Relaxed structures: I4/mcm V5Si3(110) on I222 Ag2BaSnS4(001)

3 cells of V5Si3(110) on 2 of Ag2BaSnS4(001), with [1-1-3] along [110]; the film is strained by +3.6% and +1.6% in the plane and −1.2% along its normal. The learned potential PET-MAD placed the film on the substrate, for up to three pairs of terminations. DFT then relaxed up to 6 Å on each side of the interface, with the rest of the substrate held and the rest of the film rigid, and the same atoms of each slab alone.

The interface (24 Ag, 12 Ba, 48 S, 36 Si, 12 Sn and 60 V atoms), relaxed in r2SCAN+rVV10:
192
Lattice="6.8451 7.1502 0 -6.8451 7.1502 0 0 0 50.4" pbc="T T F"
S -4.937 5.763 6.95
S 1.908 5.763 6.95
Ag -0.009 0.015 7.019
Ag -0.009 7.165 7.019
S -1.927 8.564 6.95
S 4.918 8.564 6.95
Sn -3.429 7.159 8.196
Sn 3.416 7.159 8.196
Ba 0.001 3.582 8.459
Ba 0.001 10.732 8.459
S -2.082 5.752 9.654
S 4.763 5.752 9.654
S -4.769 8.562 9.665
S 2.076 8.562 9.665
Ag -0.001 0.006 9.976
Ag -0.001 7.156 9.976
Ag -3.425 3.58 10.786
Ag 3.42 3.58 10.786
S -1.383 2.164 11.012
S 1.377 4.994 11.014
S -1.383 9.314 11.012
S 1.376 12.144 11.014
Sn 0 3.575 12.37
Ba -3.423 7.15 12.37
Ba 3.423 7.15 12.37
Sn 0 10.725 12.37
S 1.39 2.184 13.749
S -1.39 4.966 13.749
S 1.39 9.334 13.749
S -1.39 12.116 13.749
Ag -3.423 3.575 13.893
Ag 3.423 3.575 13.893
Ag 0 0 14.891
Ag 0 7.15 14.891
S -4.813 5.759 15.036
S 2.032 5.759 15.036
S -2.032 8.541 15.036
S 4.813 8.541 15.036
Ba 0 3.575 16.415
Sn -3.423 7.15 16.415
Sn 3.423 7.15 16.415
Ba 0 10.725 16.415
S -2.032 5.759 17.794
S 4.813 5.759 17.794
S -4.813 8.541 17.794
S 2.032 8.541 17.794
Ag 0 0 17.938
Ag 0 7.15 17.938
Ag -3.423 3.575 18.936
Ag 3.423 3.575 18.936
S -1.39 2.184 19.081
S 1.39 4.966 19.081
S -1.39 9.334 19.081
S 1.39 12.116 19.081
Sn 0 3.575 20.459
Ba -3.423 7.15 20.459
Ba 3.423 7.15 20.459
Sn 0 10.725 20.459
S 1.39 2.184 21.838
S -1.39 4.966 21.838
S 1.39 9.334 21.838
S -1.39 12.116 21.838
Ag -3.423 3.575 21.983
Ag 3.423 3.575 21.983
Ag 0 0 22.981
Ag 0 7.15 22.981
S -4.813 5.759 23.125
S 2.032 5.759 23.125
S -2.032 8.541 23.125
S 4.813 8.541 23.125
Ba 0 3.575 24.504
Sn -3.423 7.15 24.504
Sn 3.423 7.15 24.504
Ba 0 10.725 24.504
S -4.898 8.596 25.695
S 4.862 5.694 25.757
S -2.034 5.728 25.871
S 2.07 8.473 26.014
Ag 0.097 14.137 26.084
Ag -0.112 7.293 26.233
Ag -3.31 10.758 26.977
Ag 3.284 10.775 27.067
S -1.395 2.181 27.166
S 1.38 4.742 27.296
S -1.294 9.46 27.277
S 1.235 12.202 27.456
Ba -3.432 7.407 28.099
Ba 3.626 6.839 28.359
Sn 0.673 2.707 28.549
Ag -0.5 10.895 29.193
Ag -1.692 3.88 29.283
S -0.844 6.675 29.775
Sn 2.425 11.062 29.91
S 2.457 8.464 30.722
S 2.608 3.993 30.778
S -4.28 6.429 30.822
V 0.524 2.723 31.417
Si -0.869 4.978 31.495
V 4.62 5.074 31.542
V 0.486 7.417 31.507
Si 5.939 7.447 31.466
Si -0.937 9.874 31.502
V 0.469 12.257 31.488
V -2.316 2.616 31.551
V -2.213 7.432 31.571
V 1.484 9.886 32.437
V -3.266 5.01 32.516
V 1.476 5.15 32.51
V 3.575 7.384 32.487
V -5.354 7.596 32.472
V -3.292 9.764 32.471
V -0.908 1.507 33.721
Si 1.311 2.725 33.74
V -0.898 6.273 33.688
V 5.963 6.261 33.718
V -0.9 8.655 33.74
V -0.885 11.037 33.722
V -0.942 3.867 33.754
Si 3.722 5.096 33.781
Si -3.146 7.467 33.794
Si 1.347 7.46 33.78
Si 3.661 9.821 33.779
Si 1.351 12.215 33.762
V -3.26 5.082 35.016
V 1.459 5.058 35.018
V -5.389 7.464 35.021
V 3.601 7.456 35.035
V 1.452 9.839 35.027
V -3.267 9.865 35.008
Si -0.9 5.104 35.901
Si 5.95 7.46 35.9
Si -0.905 9.856 35.909
V -2.289 2.69 36.048
V 0.49 2.692 36.045
V 0.496 12.233 36.049
V 4.556 5.08 36.057
V -2.289 7.476 36.057
V 0.488 7.479 36.054
Si 2.523 3.89 36.989
Si -4.322 6.274 36.989
Si 2.522 6.273 36.983
Si -4.323 8.657 36.983
Si 2.523 8.657 36.989
Si 2.522 11.04 36.983
V -2.288 5.076 37.946
V 0.489 5.08 37.944
V -6.356 7.464 37.944
V 4.557 7.459 37.946
V -2.289 9.842 37.946
V 0.489 9.847 37.944
Si -0.901 2.694 38.084
Si -0.901 7.461 38.084
Si -0.901 12.228 38.084
V 1.469 2.696 38.932
V 3.573 5.084 38.935
V -3.272 7.467 38.935
V 1.469 7.463 38.932
V 3.573 9.851 38.935
V 1.469 12.23 38.932
Si -3.169 5.082 40.234
Si 1.365 5.08 40.233
Si -5.48 7.464 40.233
Si 3.676 7.465 40.234
Si -3.169 9.849 40.234
Si 1.365 9.847 40.233
V -0.902 1.491 40.275
V -0.903 3.903 40.271
V -0.902 6.258 40.275
V 5.942 6.286 40.271
V -0.903 8.669 40.271
V -0.902 11.024 40.275
V 1.472 2.699 41.511
V 3.571 5.085 41.511
V -3.275 7.468 41.511
V 1.472 7.466 41.511
V 3.571 9.852 41.511
V 1.472 12.233 41.511
Si -0.9 2.703 42.504
V -2.285 5.083 42.498
V 0.48 5.082 42.496
V -6.365 7.466 42.496
Si -0.9 7.47 42.504
V 4.56 7.466 42.498
V -2.285 9.85 42.498
V 0.48 9.849 42.496
Si -0.9 12.237 42.504
Si 2.522 3.894 43.46
Si -4.323 6.277 43.46
Si 2.518 6.276 43.456
Si -4.327 8.659 43.456
Si 2.522 8.661 43.46
Si 2.518 11.043 43.456

The strained slab of I4/mcm V5Si3(110) alone (36 Si and 60 V atoms), relaxed in r2SCAN+rVV10:
96
Lattice="6.8451 7.1502 0 -6.8451 7.1502 0 0 0 25.6" pbc="T T F"
Si -0.9 5.067 6.799
Si 5.946 7.45 6.799
Si -0.9 9.834 6.799
V -1.984 2.683 6.901
V 0.185 2.684 6.901
V -1.985 7.451 6.901
V 0.185 7.451 6.901
V -1.985 12.217 6.901
V 0.187 12.217 6.901
V -3.19 5.068 7.941
V 1.39 5.067 7.941
V -5.455 7.45 7.941
V 3.656 7.45 7.941
V -3.19 9.834 7.942
V 1.39 9.834 7.941
V -0.9 1.484 9.103
Si 1.325 2.683 9.052
V -0.899 3.883 9.103
Si 3.72 5.068 9.052
V -0.9 6.251 9.103
V 5.946 6.266 9.103
Si -3.125 7.451 9.052
Si 1.325 7.45 9.052
V -0.899 8.65 9.103
Si 3.72 9.835 9.051
V -0.9 11.018 9.103
Si 1.325 12.217 9.052
V -3.269 5.068 10.335
V 1.469 5.066 10.336
V -5.376 7.449 10.336
V 3.576 7.452 10.335
V -3.27 9.835 10.335
V 1.47 9.833 10.336
Si -0.9 5.068 11.268
Si 5.945 7.451 11.268
Si -0.9 9.834 11.268
V -2.293 2.684 11.389
V 0.494 2.685 11.39
V 4.552 5.067 11.389
V -2.293 7.451 11.39
V 0.494 7.452 11.39
V 0.494 12.218 11.39
Si 2.524 3.876 12.335
Si -4.321 6.26 12.335
Si 2.523 6.259 12.329
Si -4.322 8.643 12.329
Si 2.524 8.643 12.335
Si 2.523 11.026 12.329
V -2.288 5.062 13.292
V 0.489 5.066 13.29
V -6.356 7.45 13.29
V 4.557 7.445 13.292
V -2.288 9.829 13.292
V 0.489 9.833 13.29
Si -0.9 2.68 13.43
Si -0.9 7.447 13.43
Si -0.9 12.214 13.43
V 1.47 2.682 14.278
V 3.574 5.07 14.282
V 1.47 7.449 14.278
V -3.271 7.453 14.282
V 3.574 9.836 14.282
V 1.47 12.216 14.278
V -0.902 1.477 15.621
V -0.903 3.889 15.617
Si -3.168 5.068 15.58
Si 1.366 5.066 15.579
V -0.902 6.244 15.621
V 5.942 6.272 15.617
Si -5.479 7.45 15.579
Si 3.677 7.452 15.58
V -0.903 8.655 15.617
Si -3.168 9.835 15.58
Si 1.366 9.833 15.579
V -0.902 11.011 15.621
V 1.472 2.685 16.858
V 3.571 5.071 16.857
V -3.274 7.454 16.857
V 1.472 7.452 16.858
V 3.571 9.838 16.857
V 1.472 12.219 16.858
V -2.284 5.069 17.845
V 0.481 5.068 17.842
V -6.364 7.452 17.842
V 4.561 7.452 17.845
V -2.284 9.835 17.845
V 0.481 9.835 17.842
Si -0.9 2.689 17.85
Si -0.9 7.456 17.85
Si -0.9 12.223 17.85
Si 2.523 3.88 18.806
Si -4.322 6.263 18.806
Si 2.519 6.262 18.802
Si -4.326 8.645 18.802
Si 2.523 8.647 18.806
Si 2.519 11.029 18.802

The interface (24 Ag, 12 Ba, 48 S, 36 Si, 12 Sn and 60 V atoms), relaxed in r2SCAN+rVV10:
192
Lattice="6.8451 7.1502 0 -6.8451 7.1502 0 0 0 50.4" pbc="T T F"
S -4.937 5.763 6.892
S 1.908 5.763 6.892
S -1.927 8.564 6.893
S 4.918 8.564 6.893
Ag -0.009 0.015 6.962
Ag -0.009 7.165 6.962
Sn -3.429 7.159 8.139
Sn 3.416 7.159 8.139
Ba 0.001 3.582 8.402
Ba 0.001 10.732 8.402
S -2.082 5.752 9.597
S 4.763 5.752 9.597
S -4.769 8.562 9.608
S 2.076 8.562 9.608
Ag -0.001 0.006 9.919
Ag -0.001 7.156 9.919
Ag -3.425 3.58 10.729
Ag 3.42 3.58 10.729
S -1.383 2.164 10.955
S 1.377 4.994 10.957
S -1.383 9.314 10.955
S 1.376 12.144 10.957
Sn 0 3.575 12.313
Ba -3.423 7.15 12.313
Ba 3.423 7.15 12.313
Sn 0 10.725 12.313
S 1.39 2.184 13.692
S -1.39 4.966 13.692
S 1.39 9.334 13.692
S -1.39 12.116 13.692
Ag -3.423 3.575 13.836
Ag 3.423 3.575 13.836
Ag 0 0 14.834
Ag 0 7.15 14.834
S -4.813 5.759 14.979
S 2.032 5.759 14.979
S -2.032 8.541 14.979
S 4.813 8.541 14.979
Ba 0 3.575 16.358
Sn -3.423 7.15 16.358
Sn 3.423 7.15 16.358
Ba 0 10.725 16.358
S -2.032 5.759 17.736
S 4.813 5.759 17.736
S -4.813 8.541 17.736
S 2.032 8.541 17.736
Ag 0 0 17.881
Ag 0 7.15 17.881
Ag -3.423 3.575 18.879
Ag 3.423 3.575 18.879
S -1.39 2.184 19.023
S 1.39 4.966 19.023
S -1.39 9.334 19.023
S 1.39 12.116 19.023
Sn 0 3.575 20.402
Ba -3.423 7.15 20.402
Ba 3.423 7.15 20.402
Sn 0 10.725 20.402
S 1.39 2.184 21.781
S -1.39 4.966 21.781
S 1.39 9.334 21.781
S -1.39 12.116 21.781
Ag -3.423 3.575 21.926
Ag 3.423 3.575 21.926
Ag 0 0 22.924
Ag 0 7.15 22.924
S -4.813 5.759 23.068
S 2.032 5.759 23.068
S -2.032 8.541 23.068
S 4.813 8.541 23.068
Ba 0 3.575 24.447
Sn -3.423 7.15 24.447
Sn 3.423 7.15 24.447
Ba 0 10.725 24.447
S -4.928 8.559 25.666
S -2.078 5.737 25.825
S 4.786 5.728 25.828
S 2.007 8.528 25.815
Ag -0.025 7.12 26.091
Ag 0.011 14.199 26.237
Ag -3.41 10.647 26.313
S -1.357 9.326 26.995
S -1.355 2.176 27.146
Ag -3.401 3.622 27.095
S 1.368 4.832 27.247
S 1.329 12.02 27.435
Ba -3.582 7.421 28.233
Ba 3.374 7.308 28.391
Sn -0.89 11.073 28.732
Sn -0.132 3.389 28.921
Ag 2.754 3.727 28.978
S -1.37 5.582 29.22
Ag 2.085 11.21 29.744
S -6.314 7.465 30.024
S 0.663 8.051 30.028
Si -2.812 5.526 30.831
Si -2.875 9.763 30.798
Si 4.117 9.947 30.804
S 3.99 5.566 30.961
V -0.733 4.212 31.531
V 2.068 4.19 31.691
V -4.9 6.534 31.712
Si 0.602 6.486 31.712
V 6.026 6.59 31.73
V -0.727 9.008 31.684
V 2.017 8.952 31.697
Si 0.632 1.838 31.762
Si 0.533 11.345 31.801
V -3.883 4.168 32.649
V -1.842 11.312 32.611
V -1.783 6.677 32.766
V 2.981 6.651 32.752
V -3.859 8.821 32.789
V 5.102 8.855 32.78
Si -1.615 4.182 33.89
V -6.256 7.732 33.934
V 0.611 7.751 33.919
V 0.63 2.992 33.975
Si 2.869 4.154 33.975
V 0.621 5.351 33.963
Si -4.025 6.503 33.976
Si 5.2 6.542 34.006
Si -1.62 8.984 33.972
Si 2.835 8.951 33.978
V 0.608 10.127 33.963
V 0.585 12.522 33.979
V -3.853 4.162 35.215
V -1.764 6.539 35.215
V 2.956 6.55 35.25
V -3.889 8.927 35.243
V 5.084 8.96 35.222
V -1.767 11.318 35.248
Si 0.599 1.758 36.124
Si 0.596 6.58 36.116
Si 0.611 11.312 36.13
V -0.794 4.175 36.233
V 1.996 4.167 36.254
V -4.862 6.528 36.269
V 6.065 6.531 36.274
V 1.99 8.942 36.269
V -0.778 8.956 36.268
Si -2.819 2.976 37.197
Si -2.82 5.36 37.203
Si 4.026 5.359 37.197
Si -2.819 7.743 37.197
Si 4.025 7.743 37.203
Si -2.82 10.127 37.203
V -0.785 1.783 38.157
V 1.992 6.545 38.159
V -0.785 6.55 38.157
V -4.853 8.929 38.159
V -0.785 11.317 38.157
V 1.992 11.312 38.159
Si 0.605 4.16 38.305
Si -6.24 6.543 38.305
Si 0.605 8.927 38.305
V -1.777 4.176 39.16
V 2.987 4.16 39.162
V -3.858 6.543 39.162
V 5.069 6.559 39.16
V -1.777 8.942 39.16
V 2.987 8.926 39.162
Si -1.649 1.833 40.446
Si 2.862 6.5 40.448
Si -1.649 6.6 40.446
Si -3.983 8.883 40.448
Si 2.862 11.267 40.448
Si -1.649 11.367 40.446
V 0.625 2.956 40.496
V 0.59 5.373 40.488
V 0.625 7.723 40.496
V -6.255 7.756 40.488
V 0.59 10.14 40.488
V 0.625 12.49 40.496
V 2.984 4.081 41.696
V -1.776 4.262 41.699
V -3.861 6.464 41.696
V 5.069 6.646 41.699
V 2.984 8.848 41.696
V -1.776 9.029 41.699
V -0.755 1.812 42.685
Si 0.604 4.174 42.712
V 1.967 6.526 42.688
Si -6.241 6.558 42.712
V -0.755 6.579 42.685
V -4.879 8.91 42.688
Si 0.604 8.941 42.712
V -0.755 11.346 42.685
V 1.967 11.293 42.688
Si -2.815 2.977 43.515
Si 4.03 5.36 43.515
Si -2.815 7.744 43.515

The strained slab of I4/mcm V5Si3(110) alone (36 Si and 60 V atoms), relaxed in r2SCAN+rVV10:
96
Lattice="6.8451 7.1502 0 -6.8451 7.1502 0 0 0 25.92" pbc="T T F"
Si -2.866 5.335 6.615
Si 3.998 10.11 6.634
Si -2.82 10.173 6.728
Si 0.625 1.786 7.516
V 1.96 4.174 7.518
V -4.881 6.579 7.536
Si 0.61 6.57 7.464
V 1.965 8.918 7.536
V -0.762 8.95 7.526
V -0.784 4.166 7.553
Si 0.604 11.297 7.557
V -0.551 13.678 7.572
V -1.788 6.621 8.477
V -3.871 8.88 8.539
V 5.103 8.903 8.496
V -3.905 4.155 8.585
V 2.929 6.54 8.601
V -1.73 11.389 8.557
V 0.587 2.997 9.746
V 0.598 5.35 9.726
Si 5.235 6.572 9.745
V 0.596 7.768 9.74
Si -1.661 4.178 9.785
Si 2.841 4.158 9.762
Si -3.983 6.536 9.778
V -6.216 7.731 9.774
Si 2.859 8.914 9.768
Si -1.636 8.972 9.769
V 0.617 10.113 9.79
V 0.621 12.526 9.786
V -1.764 6.556 11.041
V 2.967 6.551 11.021
V 5.085 8.928 11.036
V -3.873 8.961 11.042
V -1.76 11.327 11.035
V -3.884 4.168 11.066
Si 0.603 1.806 11.929
Si 0.602 6.55 11.916
Si 0.599 11.322 11.944
V -0.789 4.189 12.069
V 1.993 4.168 12.071
V -4.854 6.559 12.076
V 6.063 6.57 12.072
V -0.788 8.936 12.07
V 1.991 8.929 12.073
Si -2.819 2.982 13.005
Si -2.82 5.366 13.011
Si 4.026 5.365 13.005
Si -2.819 7.749 13.005
Si 4.025 7.749 13.011
Si -2.82 10.133 13.011
V -0.786 1.789 13.965
V -0.786 6.556 13.965
V 1.992 6.551 13.967
V -4.854 8.935 13.967
V -0.786 11.323 13.965
V 1.992 11.318 13.967
Si 0.605 4.166 14.113
Si -6.241 6.549 14.113
Si 0.605 8.932 14.113
V -1.777 4.181 14.968
V 2.987 4.165 14.97
V -3.859 6.549 14.97
V 5.068 6.565 14.968
V -1.777 8.948 14.968
V 2.987 8.932 14.97
Si -1.649 1.839 16.254
V 0.624 2.962 16.304
V 0.589 5.379 16.296
Si 2.861 6.506 16.255
Si -1.649 6.606 16.254
V 0.624 7.729 16.304
V -6.256 7.762 16.296
Si -3.984 8.889 16.255
V 0.59 10.146 16.296
Si 2.861 11.273 16.255
Si -1.649 11.373 16.254
V 0.624 12.496 16.304
V 2.984 4.087 17.504
V -1.776 4.268 17.506
V -3.861 6.47 17.504
V 5.069 6.651 17.506
V 2.984 8.853 17.504
V -1.776 9.035 17.506
V -0.755 1.818 18.493
Si 0.604 4.18 18.52
V 1.966 6.532 18.496
Si -6.241 6.564 18.52
V -0.755 6.585 18.493
V -4.879 8.916 18.496
Si 0.604 8.947 18.52
V 1.966 11.299 18.496
V -0.755 11.352 18.493
Si -2.815 2.983 19.322
Si 4.03 5.366 19.322
Si -2.815 7.75 19.322

The interface (24 Ag, 12 Ba, 48 S, 36 Si, 12 Sn and 60 V atoms), relaxed in r2SCAN+rVV10:
192
Lattice="6.8451 7.1502 0 -6.8451 7.1502 0 0 0 50.4" pbc="T T F"
S -4.937 5.763 6.981
S 1.908 5.763 6.981
S -1.927 8.564 6.982
S 4.918 8.564 6.982
Ag -0.009 0.015 7.051
Ag -0.009 7.165 7.051
Sn -3.429 7.159 8.227
Sn 3.416 7.159 8.227
Ba 0.001 3.582 8.491
Ba 0.001 10.732 8.491
S -2.082 5.752 9.685
S 4.763 5.752 9.685
S -4.769 8.562 9.697
S 2.076 8.562 9.697
Ag -0.001 0.006 10.007
Ag -0.001 7.156 10.007
Ag -3.425 3.58 10.817
Ag 3.42 3.58 10.817
S -1.383 2.164 11.043
S 1.377 4.994 11.045
S -1.383 9.314 11.043
S 1.376 12.144 11.045
Sn 0 3.575 12.401
Ba -3.423 7.15 12.401
Ba 3.423 7.15 12.401
Sn 0 10.725 12.401
S 1.39 2.184 13.78
S -1.39 4.966 13.78
S 1.39 9.334 13.78
S -1.39 12.116 13.78
Ag -3.423 3.575 13.925
Ag 3.423 3.575 13.925
Ag 0 0 14.923
Ag 0 7.15 14.923
S -4.813 5.759 15.067
S 2.032 5.759 15.067
S -2.032 8.541 15.067
S 4.813 8.541 15.067
Ba 0 3.575 16.446
Sn -3.423 7.15 16.446
Sn 3.423 7.15 16.446
Ba 0 10.725 16.446
S -2.032 5.759 17.825
S 4.813 5.759 17.825
S -4.813 8.541 17.825
S 2.032 8.541 17.825
Ag 0 0 17.969
Ag 0 7.15 17.969
Ag -3.423 3.575 18.967
Ag 3.423 3.575 18.967
S -1.39 2.184 19.112
S 1.39 4.966 19.112
S -1.39 9.334 19.112
S 1.39 12.116 19.112
Sn 0 3.575 20.491
Ba -3.423 7.15 20.491
Ba 3.423 7.15 20.491
Sn 0 10.725 20.491
S 1.39 2.184 21.869
S -1.39 4.966 21.869
S 1.39 9.334 21.869
S -1.39 12.116 21.869
Ag -3.423 3.575 22.014
Ag 3.423 3.575 22.014
Ag 0 0 23.012
Ag 0 7.15 23.012
S -4.813 5.759 23.157
S 2.032 5.759 23.157
S -2.032 8.541 23.157
S 4.813 8.541 23.157
Ba 0 3.575 24.535
Sn -3.423 7.15 24.535
Sn 3.423 7.15 24.535
Ba 0 10.725 24.535
S 4.891 5.675 25.754
S -2.066 5.789 25.948
S -4.821 8.575 25.886
Ag -6.788 7.09 26.048
S 1.993 8.454 25.969
Ag 0.051 6.982 26.122
Ag -3.367 10.749 26.929
S -1.518 2.172 26.972
Ag -3.388 3.732 27.202
S 1.432 4.849 27.239
S -1.422 9.352 27.442
S 1.316 12.05 27.358
Ba 3.739 6.996 28.303
Ba -3.697 7.285 28.584
Sn 0.061 3.2 28.655
Sn 0.734 10.01 28.77
S -1.298 5.361 29.217
Ag -2.202 10.74 29.488
S 0.024 13.709 29.971
Ag -3.2 3.993 30.371
S 2.343 3.048 30.678
S 2.27 7.835 30.768
Si -0.972 2.854 31.413
Si -0.95 5.31 31.392
Si -0.86 10 31.431
Si -1.226 7.685 31.508
Si 5.795 7.694 31.535
Si -1.11 12.389 31.454
V 3.759 4.02 32.305
V 3.752 8.839 32.31
V 1.044 4.036 32.376
Si 2.41 6.298 32.42
V -5.823 6.434 32.354
V -3.122 6.418 32.434
Si -4.432 8.66 32.38
V 0.992 8.771 32.421
Si 2.295 11.236 32.421
V -2.104 4.071 33.323
V 0.048 1.689 33.412
V 0.015 6.474 33.355
V 4.775 6.455 33.358
V -2.086 8.901 33.444
V -0.024 11.242 33.358
V 2.366 2.872 34.568
Si 0.103 4.08 34.64
V -4.448 5.273 34.623
V 2.372 7.639 34.591
Si 4.621 8.821 34.63
V 2.38 10.007 34.623
Si -2.228 11.242 34.635
Si 0.137 13.604 34.645
V 2.366 5.231 34.675
Si -2.183 6.442 34.662
V -4.445 7.613 34.675
Si 0.127 8.836 34.678
V 0.011 1.682 35.929
V -2.1 4.057 35.925
V 4.744 6.449 35.928
V 0.018 6.456 35.943
V -2.109 8.838 35.94
V 0.01 11.22 35.936
Si 2.379 6.467 36.798
Si -4.466 8.851 36.798
Si 2.379 11.234 36.798
V 0.99 4.08 36.936
V 3.769 4.08 36.937
V -5.855 6.463 36.936
V -3.076 6.463 36.937
V 0.99 8.847 36.936
V 3.769 8.847 36.937
Si -1.042 2.889 37.898
Si -1.043 5.272 37.892
Si -1.042 7.655 37.898
Si 5.802 7.655 37.892
Si -1.043 10.038 37.892
Si -1.042 12.422 37.898
V 0.997 1.694 38.839
V -3.081 4.075 38.838
V 0.997 6.46 38.839
V 3.764 6.459 38.838
V -3.081 8.842 38.838
V 0.997 11.227 38.839
Si 2.379 4.073 38.97
Si -4.467 6.457 38.97
Si 2.379 8.84 38.97
V -0.004 4.081 39.869
V -2.085 6.458 39.867
V -0.004 8.848 39.869
V 4.76 8.842 39.867
V -2.085 11.225 39.867
V -0.004 13.615 39.869
V 2.378 2.88 41.136
V -4.467 5.264 41.136
V 2.377 5.27 41.133
V 2.378 7.647 41.136
V -4.468 7.653 41.133
V 2.377 10.036 41.133
Si 0.121 1.696 41.17
Si -2.212 4.073 41.169
Si 0.121 6.463 41.17
Si 4.633 6.457 41.169
Si -2.212 8.84 41.169
Si 0.121 11.229 41.17
V 0.1 4.082 42.296
V -2.188 6.459 42.296
V 0.1 8.848 42.296
V 4.657 8.843 42.296
V -2.188 11.226 42.296
V 0.1 13.615 42.296
V 1.271 1.695 43.303
V -3.362 4.08 43.303
V 1.271 6.462 43.303
V 3.483 6.464 43.303
V -3.362 8.847 43.303
V 1.271 11.229 43.303
Si 2.38 4.079 43.432
Si -4.465 6.463 43.432
Si 2.38 8.846 43.432

The strained slab of I4/mcm V5Si3(110) alone (36 Si and 60 V atoms), relaxed in r2SCAN+rVV10:
96
Lattice="6.8451 7.1502 0 -6.8451 7.1502 0 0 0 25.6" pbc="T T F"
Si -1.039 2.868 6.795
Si -1.04 5.252 6.795
Si -1.04 7.635 6.795
Si 5.806 7.636 6.795
Si -1.04 10.019 6.795
Si -1.039 12.402 6.795
Si 2.383 6.444 7.737
Si -4.462 8.827 7.737
Si 2.383 11.21 7.737
V 1.029 4.06 7.785
V 3.737 4.06 7.785
V -5.816 6.444 7.785
V -3.108 6.443 7.785
V 1.029 8.827 7.785
V 3.737 8.827 7.785
V 0.042 1.677 8.724
V -2.121 4.06 8.724
V 0.042 6.444 8.724
V 4.724 6.444 8.724
V -2.121 8.827 8.724
V 0.042 11.21 8.724
V 2.383 2.886 9.999
Si 0.113 4.061 10.024
V 2.383 5.235 9.999
V -4.462 5.269 9.998
Si -2.192 6.443 10.024
V -4.462 7.618 9.999
V 2.383 7.653 9.998
Si 0.114 8.828 10.024
Si 4.653 8.826 10.024
V 2.383 10.002 9.999
Si -2.193 11.21 10.024
Si 0.113 13.594 10.024
V 0.02 1.678 11.319
V -2.099 4.058 11.319
V 0.02 6.444 11.319
V 4.746 6.441 11.319
V -2.099 8.825 11.319
V 0.02 11.211 11.319
Si 2.383 6.447 12.17
Si -4.462 8.83 12.17
Si 2.383 11.214 12.17
V 0.994 4.06 12.309
V 3.773 4.06 12.31
V -5.851 6.443 12.309
V -3.072 6.443 12.31
V 0.994 8.826 12.309
V 3.773 8.826 12.31
Si -1.038 2.868 13.271
Si -1.039 5.251 13.265
Si -1.038 7.635 13.271
Si 5.806 7.635 13.265
Si -1.039 10.018 13.265
Si -1.038 12.402 13.271
V 1 1.673 14.212
V -3.077 4.055 14.21
V 1 6.44 14.212
V 3.768 6.438 14.21
V -3.077 8.822 14.21
V 1 11.207 14.212
Si 2.382 4.053 14.343
Si -4.463 6.436 14.343
Si 2.382 8.82 14.343
V 0 4.061 15.242
V -2.081 6.438 15.24
V 0 8.828 15.242
V 4.764 8.821 15.24
V -2.081 11.205 15.24
V 0 13.594 15.242
Si 0.124 1.676 16.543
V 2.382 2.86 16.509
Si -2.208 4.053 16.542
V -4.463 5.243 16.509
V 2.381 5.249 16.506
Si 0.124 6.442 16.543
Si 4.637 6.436 16.542
V -4.464 7.633 16.506
V 2.382 7.627 16.509
Si -2.208 8.82 16.542
V 2.381 10.016 16.506
Si 0.124 11.209 16.543
V 0.104 4.061 17.668
V -2.184 6.439 17.669
V 0.104 8.828 17.668
V 4.661 8.822 17.669
V -2.184 11.206 17.669
V 0.104 13.595 17.668
V 1.275 1.675 18.676
V -3.358 4.06 18.675
V 1.275 6.441 18.676
V 3.487 6.444 18.675
V -3.358 8.827 18.675
V 1.275 11.208 18.676
Si 2.384 4.059 18.804
Si -4.461 6.442 18.804
Si 2.384 8.826 18.804
